Relaxed structures: I-4 Ni3P(110) on Fm-3m MgO(100)

1 cell of Ni3P(110) on 3 of MgO(100), with [001] along [001]; the film is strained by +0.4% and −3.1% in the plane and +1.8% along its normal. The learned potential PET-MAD placed the film on the substrate, for up to three pairs of terminations. DFT then relaxed up to 6 Å on each side of the interface, with the rest of the substrate held and the rest of the film rigid, and the same atoms of each slab alone.

The strained slab of I-4 Ni3P(110) alone (24 Ni and 8 P atoms), relaxed in r2SCAN+rVV10:
32
Lattice="2.9591 2.9591 0 -5.9181 2.9591 0 0 0 24" pbc="T T F"
Ni -0.77 1.516 6.506
Ni -1.834 3.908 6.515
P 0.24 3.48 6.654
Ni 1.729 1.89 6.812
P -5.244 2.957 7.099
Ni -3.194 2.436 7.633
Ni -0.846 2.94 8.636
Ni 1.55 3.534 8.619
Ni -2.529 4.614 8.963
Ni 1.004 1.085 9.094
Ni -2.991 2.202 10.003
P 0.453 3.022 10.357
P -4.919 2.671 10.859
Ni -0.704 1.232 10.97
Ni -1.478 3.555 11.338
Ni -3.86 4.582 11.314
Ni 0.614 3.077 12.647
Ni -3.407 2.505 12.693
Ni 0.197 0.325 13.017
P -1.315 2.032 13.097
P -3.943 4.449 13.63
Ni -1.797 3.951 13.975
Ni 0.055 2.042 14.867
Ni -2.319 1.452 15.001
Ni -3.985 3.135 15.33
Ni 2.516 2.585 15.361
Ni -1.546 3.76 16.34
P -1.02 1.697 16.849
Ni 0.856 2.77 17.181
P -3.463 4.24 17.298
Ni -3.022 2.168 17.457
Ni -5.412 3.226 17.476
